Relaxed surfaces of SiO2 (Ia-3d)

Miller indices refer to the conventional cell with roughly a = 13.4 Å. A slab's termination, or an adsorbate's site, needn't be the most stable one. Unless it was free, the lattice is the bulk crystal's, which may come from another functional.

A (110) slab with O12 beyond the crystal's formula (O188Si88, net moment 8 μB), relaxed in r2SCAN:
276
Lattice="11.7229 0 0 -3.9076 22.105 0 0 0 33.3572" pbc="T T F"
O 7.461 11.728 8.246
O 2.298 15.909 8.244
O 8.255 0.405 8.322
O 5.422 5.121 8.322
O 9.74 8.938 8.255
O 0.03 18.692 8.259
O 4.115 0.469 8.382
O 9.564 5.058 8.382
O 10.062 6.409 8.582
O 7.47 7.099 8.612
O 2.503 11.99 8.569
O 7.258 15.64 8.569
O 2.3 20.532 8.614
O -0.292 21.223 8.582
O 9.69 0.43 8.67
O 3.987 5.096 8.669
Si 8.985 7.617 8.917
Si 0.784 20.015 8.919
Si 6.469 5.992 9.304
Si 3.3 21.639 9.305
O 4.572 2.668 9.686
O 9.106 2.859 9.685
Si 8.125 11.918 9.739
Si 1.644 15.716 9.74
Si 4.692 1.078 9.81
Si 8.986 4.449 9.81
Si -1.671 9.555 9.773
O 8.403 13.507 9.828
O 1.366 14.126 9.83
Si -0.283 18.079 9.778
Si 10.026 1.554 9.876
O -0.125 1.98 9.944
O 2.078 3.545 9.943
Si 3.65 3.973 9.876
O 9.474 11.051 9.926
O 0.296 16.583 9.934
O 6.243 0.659 9.965
O 7.435 4.868 9.964
Si 2.266 12.778 9.991
Si 7.501 14.854 9.991
O -0.15 9.623 10.327
O -1.805 18.01 10.33
O 5.599 6.718 10.433
O 9.171 8.303 10.433
O 0.596 19.332 10.436
O 4.171 20.913 10.434
O 3.689 13.216 10.615
O 6.079 14.412 10.615
Si 0.977 2.763 10.876
O 7.118 11.438 10.898
O 1.425 11.717 10.862
O 8.341 15.916 10.86
O 2.656 16.192 10.896
O 3.877 0.445 11.039
O 9.801 5.081 11.04
O 9.615 0.841 11.269
O 4.06 4.687 11.268
Si 0.837 10.318 11.42
Si -2.793 17.313 11.421
Si 4.884 13.814 11.527
Si 4.698 6.125 11.64
Si 5.07 21.507 11.641
O 1.752 1.722 11.846
O 0.203 3.803 11.846
O 2.083 9.349 11.757
O 7.686 18.284 11.761
O 3.53 7.189 11.888
O 6.238 20.444 11.891
Si 2.899 0.676 12.296
Si 10.779 4.849 12.297
Si 6.666 11.607 12.429
Si 3.105 16.023 12.428
O 5.438 12.648 12.488
O 4.33 14.978 12.489
O -0.278 6.247 12.76
Si 2.831 8.332 12.765
O 0.023 10.626 12.783
O -1.977 17 12.783
Si 6.938 19.302 12.768
O -1.675 21.382 12.757
O 5.636 5.9 12.916
O 4.13 21.733 12.917
O 6.194 10.176 12.962
O 3.58 17.453 12.961
O 7.868 12.183 13.344
O 1.9 15.45 13.341
O 3.794 1.255 13.519
O 9.881 4.268 13.518
O 1.766 7.636 13.746
O 3.93 9.07 13.688
O 5.84 18.563 13.692
O 8.004 19.998 13.749
Si 0.255 7.152 13.993
Si -2.207 20.478 13.991
Si 5.453 9.358 14.13
Si 4.316 18.273 14.131
O -0.664 8.472 14.158
Si -0.54 10.082 14.2
Si -1.415 17.546 14.199
O -1.29 19.156 14.154
O 7.884 5.888 14.279
Si 6.356 6.411 14.254
O 6.316 8.015 14.341
O 3.451 19.615 14.338
Si 3.413 21.219 14.255
O 1.885 21.743 14.283
O 9.708 10.664 14.455
O 0.06 16.965 14.457
Si 4.823 0.865 14.707
Si 8.854 4.663 14.706
Si 8.708 11.902 14.693
Si 1.062 15.728 14.692
O -2.179 13.245 15.022
O 0.227 14.383 15.019
O 5.712 2.147 15.097
O 7.967 3.383 15.103
O 0.252 6.3 15.353
O 0.444 10.585 15.393
O -2.401 17.047 15.393
O -2.197 21.33 15.351
O 5.502 5.826 15.483
O 5.444 10.206 15.501
O 4.324 17.427 15.503
O 4.27 21.8 15.484
O 7.732 11.496 15.919
Si -0.976 13.815 15.943
O 2.038 16.132 15.918
O 3.965 0.421 16.003
O 9.714 5.114 15.998
Si 6.838 2.763 16.078
O 1.622 1.656 16.304
O 0.327 3.866 16.301
Si 2.407 0.248 16.375
Si -0.451 5.278 16.374
Si 6.241 11.219 16.473
O 5.437 12.621 16.487
O 4.336 15.012 16.489
Si 3.528 16.412 16.474
Si 0.38 11.219 16.884
O -0.425 12.621 16.87
O -1.526 15.012 16.868
Si -2.333 16.412 16.883
Si 8.269 0.248 16.982
Si 5.41 5.278 16.983
O 7.483 1.656 17.053
O 6.189 3.866 17.056
Si 0.976 2.763 17.279
O 9.827 0.421 17.355
O 3.852 5.114 17.359
O 1.871 11.496 17.438
Si 4.886 13.815 17.415
O 7.9 16.132 17.439
O -0.359 5.826 17.874
O -0.417 10.206 17.856
O -1.537 17.427 17.855
O -1.591 21.8 17.874
O 6.114 6.3 18.004
O 6.306 10.585 17.964
O 3.461 17.047 17.964
O 3.665 21.33 18.006
O -0.15 2.147 18.26
O 2.105 3.383 18.254
O 3.683 13.245 18.336
O 6.088 14.383 18.338
Si 10.685 0.865 18.65
Si 2.993 4.663 18.651
Si 2.846 11.902 18.664
Si 6.923 15.728 18.665
O 3.846 10.664 18.903
O 5.921 16.965 18.9
O 0.454 8.015 19.016
O -2.41 19.615 19.019
O 2.023 5.888 19.079
Si 0.494 6.411 19.103
Si -2.449 21.219 19.102
O 7.746 21.743 19.074
O 5.198 8.472 19.199
Si -0.408 9.358 19.227
Si 5.322 10.082 19.157
Si 4.447 17.546 19.158
Si -1.545 18.273 19.226
O 4.571 19.156 19.203
Si 6.117 7.152 19.364
Si 3.654 20.478 19.366
O 7.627 7.636 19.612
O 2.142 19.998 19.609
O 9.791 9.07 19.669
O -0.021 18.563 19.666
O 9.656 1.255 19.838
O 4.02 4.268 19.839
O 2.006 12.183 20.013
O 7.761 15.45 20.016
O -0.225 5.9 20.441
O 0.332 10.176 20.395
O -2.281 17.453 20.396
O -1.732 21.733 20.441
O 5.583 6.247 20.597
Si 8.693 8.332 20.593
O 5.885 10.626 20.574
O 3.884 17 20.574
Si 1.077 19.302 20.589
O 4.186 21.382 20.6
Si 0.804 11.607 20.928
O -0.424 12.648 20.869
O -1.531 14.978 20.868
Si -2.756 16.023 20.929
Si 8.76 0.676 21.061
Si 4.917 4.849 21.06
O 7.613 1.722 21.511
O 6.064 3.803 21.511
O 9.392 7.189 21.47
O 0.377 20.444 21.466
O 7.945 9.349 21.6
O 1.825 18.284 21.596
Si 10.559 6.125 21.718
Si -0.791 21.507 21.716
Si -0.978 13.814 21.83
Si 6.699 10.318 21.937
Si 3.069 17.313 21.936
O 3.754 0.841 22.089
O 9.921 4.687 22.089
O 9.738 0.445 22.318
O 3.939 5.081 22.317
Si 6.838 2.763 22.481
O 1.257 11.438 22.459
O 7.287 11.717 22.495
O 2.479 15.916 22.497
O 8.518 16.192 22.462
O -2.173 13.216 22.742
O 0.218 14.412 22.742
O -0.263 6.718 22.924
O 3.309 8.303 22.924
O 6.458 19.332 22.921
O -1.69 20.913 22.923
O 5.711 9.623 23.03
O 4.057 18.01 23.027
O 0.381 0.659 23.392
O 5.737 1.98 23.414
O 7.94 3.545 23.414
O 1.574 4.868 23.393
O 3.613 11.051 23.431
Si 8.127 12.778 23.366
Si 1.64 14.854 23.366
O 6.158 16.583 23.423
Si 10.553 1.078 23.547
Si 4.165 1.554 23.481
Si 9.512 3.973 23.482
Si 3.125 4.449 23.547
O 2.542 13.507 23.529
O 7.228 14.126 23.527
Si 4.19 9.555 23.584
Si 2.264 11.918 23.619
Si 7.505 15.716 23.617
Si 5.578 18.079 23.579
O 10.434 2.668 23.671
O 3.244 2.859 23.673
Si 0.608 5.992 24.053
Si -2.561 21.639 24.052
Si 3.124 7.617 24.441
Si 6.645 20.015 24.439
O 3.829 0.43 24.687
O 9.848 5.096 24.688
O 1.608 7.099 24.745
O -3.562 20.532 24.743
O 4.201 6.409 24.775
O 8.365 11.99 24.788
O 1.397 15.64 24.788
O 5.569 21.223 24.776
O 2.393 0.405 25.035
O 9.976 0.469 24.975
O -0.439 5.121 25.035
O 3.703 5.058 24.975
O 3.879 8.938 25.102
O 1.599 11.728 25.111
O 8.159 15.909 25.114
O 5.891 18.692 25.098

A (110) slab with Si9 beyond the crystal's formula (O190Si104), relaxed in r2SCAN:
294
Lattice="11.7229 0 0 -3.9076 22.105 0 0 0 33.5615" pbc="T T F"
Si -0.482 5.067 6.86
Si 6.52 11.343 6.851
Si 3.251 16.285 6.857
O 5.655 12.737 7.006
O 4.113 14.89 7.01
O 0.405 3.693 7.065
Si 2.505 0.84 7.151
Si 0.445 11.104 7.35
Si -2.398 16.509 7.346
Si 8.269 0.064 7.451
Si 5.408 5.39 7.471
Si 4.885 13.812 7.941
O 9.724 0.41 8.136
Si 1.081 2.611 8.103
O 3.949 5.025 8.142
O 1.883 11.468 8.065
O 7.882 16.162 8.058
O 6.179 10.517 8.235
O 3.599 17.111 8.24
O -0.26 5.905 8.263
O -1.706 21.795 8.295
O -0.387 10.324 8.537
O -1.562 17.288 8.533
O 6.215 6.15 8.69
O 3.528 21.443 8.673
O 3.81 13.081 8.892
O 5.963 14.544 8.889
O -0.136 2.054 9.048
O 2.081 3.424 9.112
Si 2.919 11.796 9.266
Si 6.854 15.826 9.264
Si 10.708 0.752 9.381
Si 2.956 4.743 9.395
O 3.861 10.507 9.508
O 5.914 17.114 9.521
O 2.006 6.032 9.612
Si 0.452 6.463 9.603
O 0.401 8.073 9.647
Si 5.404 10.047 9.576
Si 4.369 17.571 9.587
O -2.317 19.568 9.596
Si -2.409 21.172 9.624
O 7.756 21.576 9.647
O 5.422 8.442 9.701
O 4.35 19.176 9.724
Si -0.398 9.449 9.9
Si -1.551 18.177 9.885
Si 6.264 7.099 9.998
Si 3.498 20.518 10
O 7.801 7.459 10.325
O 9.794 9.147 10.307
O -0.023 18.459 10.311
O 1.965 20.153 10.339
O 2.116 12.146 10.617
O 7.67 15.471 10.607
O 9.851 1.064 10.704
O 3.81 4.477 10.731
O -0.314 5.858 10.892
O 6.138 10.711 10.853
O 3.63 16.899 10.857
O -1.635 21.76 10.912
O 0.327 10.253 11.099
O -2.313 17.407 11.084
O 5.602 6.355 11.271
Si 8.8 8.312 11.265
Si 0.969 19.293 11.274
O 4.16 21.289 11.255
Si 0.953 11.645 11.614
O -0.189 12.788 11.647
Si 8.812 16.005 11.61
Si 8.73 0.568 11.746
O -1.743 14.89 11.661
O 7.6 1.717 11.824
O 6.066 3.818 11.83
Si 4.939 4.972 11.763
O 9.641 7.319 12.216
O 7.958 9.326 12.194
O 1.807 18.276 12.201
O 0.123 20.282 12.225
Si -0.977 6.146 12.331
Si 6.82 10.468 12.293
Si 2.955 17.145 12.3
Si -0.962 21.471 12.349
Si -0.97 13.829 12.597
O 3.657 0.724 12.843
Si 6.839 2.77 12.774
O 10.057 4.782 12.843
O 7.47 11.865 12.767
O 2.321 15.747 12.791
O 1.565 11.418 13.085
O 8.182 16.233 13.074
O 9.399 0.334 13.193
O 4.283 5.207 13.216
O 0.152 6.631 13.38
O 5.713 9.973 13.358
O 4.065 17.659 13.353
O -2.088 21.004 13.404
O -2.008 13.028 13.533
O 0.06 14.611 13.556
O 5.804 1.985 13.729
O 7.882 3.556 13.715
Si 8.211 12.657 13.963
Si 1.566 14.971 13.989
Si 4.281 1.586 14.056
Si 9.405 3.944 14.057
O 3.396 2.925 14.241
O 10.27 2.597 14.272
O 2.384 13.617 14.314
O 7.381 14.009 14.271
Si 10.191 0.995 14.435
Si 3.48 4.523 14.439
Si 2.32 12.007 14.383
Si 7.44 15.617 14.368
O -0.024 0.435 14.501
O 1.973 5.089 14.509
O 3.83 11.455 14.464
O 5.929 16.162 14.469
Si 0.986 6.347 14.728
Si 4.896 10.271 14.715
Si 4.879 17.363 14.712
Si -2.935 21.295 14.743
O 1.845 7.663 15.089
O 5.657 18.707 15.141
O 7.943 19.973 15.109
O 4.136 8.921 15.158
O 8.283 11.727 15.274
O 1.495 15.913 15.292
O 4.277 0.717 15.409
O 9.399 4.83 15.4
O 1.481 11.535 15.678
O 8.285 16.071 15.666
O 9.382 0.608 15.776
O 4.283 4.874 15.794
O -0.017 6.002 15.945
O 5.911 10.734 15.883
O 3.863 16.923 15.887
O -1.943 21.662 15.962
Si 2.971 8.278 16.07
Si 6.811 19.343 16.073
Si 10.193 5.765 16.445
Si 7.437 10.9 16.373
Si 2.337 16.756 16.38
O 9.411 7.174 16.547
O 1.636 18.201 16.542
Si -0.427 21.891 16.457
O 8.133 9.455 16.554
O 0.349 20.479 16.554
O 3.59 7.123 17.008
O 2.312 9.405 17.015
O 7.466 18.205 17.007
O 6.18 20.483 17.019
Si 1.529 10.814 17.117
Si 8.242 16.792 17.105
Si 4.285 5.679 17.189
Si 5.478 21.928 17.182
Si 8.752 8.301 17.491
Si 1.004 19.341 17.489
O 0.017 10.577 17.617
O -1.965 17.021 17.6
O 5.812 5.844 17.679
O 3.953 21.761 17.675
O 7.44 11.705 17.767
O 2.341 15.971 17.785
O 3.438 0.507 17.896
O 10.242 5.044 17.883
O 2.324 11.749 18.162
O 7.446 15.862 18.152
O 10.228 0.666 18.269
O 3.44 4.852 18.288
O 7.587 7.657 18.404
O 2.158 19.977 18.421
O 9.878 8.916 18.473
O -0.127 18.711 18.453
Si 6.826 6.308 18.847
Si -0.986 10.232 18.834
Si -0.972 17.389 18.819
Si 2.936 21.321 18.85
O 5.794 0.416 19.092
O 7.893 5.123 19.098
O -1.973 11.49 19.052
Si 8.243 12.055 19.122
Si 1.532 15.583 19.127
O 0.024 16.144 19.061
Si 4.283 0.962 19.194
O 9.339 2.961 19.248
Si 9.403 4.571 19.178
O 4.342 2.57 19.29
O 8.327 13.654 19.321
O 1.453 13.982 19.289
Si 2.318 12.635 19.505
Si 7.442 14.993 19.505
Si 10.157 1.608 19.573
Si 3.512 3.921 19.599
O 3.841 13.022 19.846
O 5.918 14.594 19.832
O -0.06 1.967 20.006
O 2.008 3.551 20.029
O 6.01 6.605 20.204
O -0.152 9.948 20.182
O -1.819 17.68 20.157
O 3.75 21.024 20.208
O 7.44 11.372 20.346
O 2.324 16.245 20.369
O 3.54 0.345 20.488
O 10.158 5.161 20.476
O 1.666 11.796 20.719
O 8.066 15.855 20.719
O 9.402 0.831 20.771
O 4.253 4.714 20.794
Si 4.884 13.809 20.788
Si 0.97 2.75 20.965
Si 0.977 10.432 21.23
Si -2.946 17.213 21.212
Si 4.902 6.11 21.269
O 2.082 9.26 21.345
O 7.692 18.402 21.336
Si 4.86 21.539 21.262
O 3.765 7.253 21.367
O 6.008 20.407 21.361
O 5.657 12.761 21.732
O 4.123 14.862 21.737
Si 6.784 11.607 21.798
Si 2.993 16.011 21.815
O 1.743 1.689 21.9
O 0.189 3.791 21.915
Si 10.77 4.934 21.948
Si 2.911 0.574 21.951
Si 2.923 8.267 22.296
O 6.121 10.224 22.291
O 3.655 17.395 22.306
Si 6.847 19.391 22.288
O -0.327 6.326 22.463
O -1.595 21.277 22.477
O -2.272 16.923 22.649
O 5.585 5.868 22.708
O 0.314 10.72 22.67
O 4.185 21.785 22.705
O 7.913 12.102 22.83
O 9.607 4.433 22.945
O 1.872 15.515 22.858
O 4.053 1.108 22.955
O 3.922 9.119 23.236
O 5.85 18.531 23.223
O 1.929 7.431 23.254
O 7.838 20.225 23.251
Si 5.459 9.479 23.563
Si 4.317 18.166 23.562
Si 0.398 7.129 23.662
Si -2.356 20.507 23.677
O 3.466 19.508 23.838
O 6.301 8.136 23.861
O -0.401 8.505 23.915
O 9.717 10.547 23.95
O 0.059 17.107 23.914
Si -1.499 17.512 23.937
Si 6.319 6.531 23.986
Si -0.452 10.116 23.958
O -1.591 19.116 23.965
Si 3.446 21.112 23.975
O 1.902 21.57 24.041
O 7.862 6.072 24.054
Si 8.767 11.836 24.166
Si 1.015 15.827 24.18
Si 4.869 0.752 24.297
Si 8.804 4.783 24.295
O -2.081 13.154 24.449
O 0.136 14.525 24.514
O 5.76 2.035 24.672
O 7.913 3.498 24.67
O 5.508 10.429 24.872
O 4.288 17.24 24.888
O 0.387 6.255 25.024
O -2.345 21.395 25.028
O 5.544 6.061 25.327
O 0.26 10.673 25.298
O -2.202 16.889 25.267
O 4.217 21.573 25.322
O 7.773 11.554 25.42
O 1.999 16.169 25.425
O 3.841 0.416 25.504
O 9.84 5.11 25.497
Si -1.081 13.968 25.459
Si 6.838 2.767 25.621
Si 6.315 11.189 26.09
Si 3.454 16.515 26.111
Si 2.398 0.07 26.216
Si -0.445 5.475 26.212
Si -2.505 15.739 26.41
O -0.405 12.886 26.496
O 7.61 1.689 26.552
O 6.068 3.842 26.556
Si 8.472 0.293 26.704
Si 5.203 5.236 26.711
Si 0.482 11.512 26.702
